Relaxed structures from a DFT study of gaseous Li(Me-amd); name: (N,N'-dimethylacetamidinato)lithium

They can include metastable forms and fragments. An ion may have rearranged or come apart. Learned potentials proposed many of the starting structures.

The neutral form of Li(Me-amd) (4 C, 9 H, 1 Li and 2 N atoms, singlet), relaxed in ωB97X-D3(BJ):
16
pbc="F F F"
Li -1.323 -2.077 -0.2
C -1.964 0.738 1.264
N -1.365 -0.349 0.527
C -0.155 -0.229 -0.016
C 0.679 1.033 0.089
N 0.307 -1.291 -0.678
C 1.609 -1.244 -1.296
H -2.12 1.651 0.657
H -1.386 1.036 2.161
H -2.958 0.425 1.621
H 0.897 1.423 -0.917
H 0.185 1.821 0.669
H 1.647 0.805 0.561
H 1.811 -2.206 -1.793
H 2.435 -1.078 -0.575
H 1.7 -0.458 -2.073

The cation of Li(Me-amd) (4 C, 9 H, 1 Li and 2 N atoms, charge +1, doublet), relaxed in ωB97X-D3(BJ):
16
pbc="F F F"
Li -1.416 -2.135 -0.44
C 1.423 -1.626 1.164
N 0.222 -1.383 0.397
C -0.092 -0.156 -0.027
C 0.705 1.093 0.212
N -1.243 -0.177 -0.713
C -1.777 1.045 -1.265
H 1.414 -1.044 2.101
H 2.32 -1.332 0.593
H 1.492 -2.693 1.409
H 0.091 1.835 0.745
H 1.611 0.906 0.798
H 0.998 1.541 -0.75
H -2.71 0.836 -1.802
H -1.057 1.512 -1.958
H -1.981 1.778 -0.464
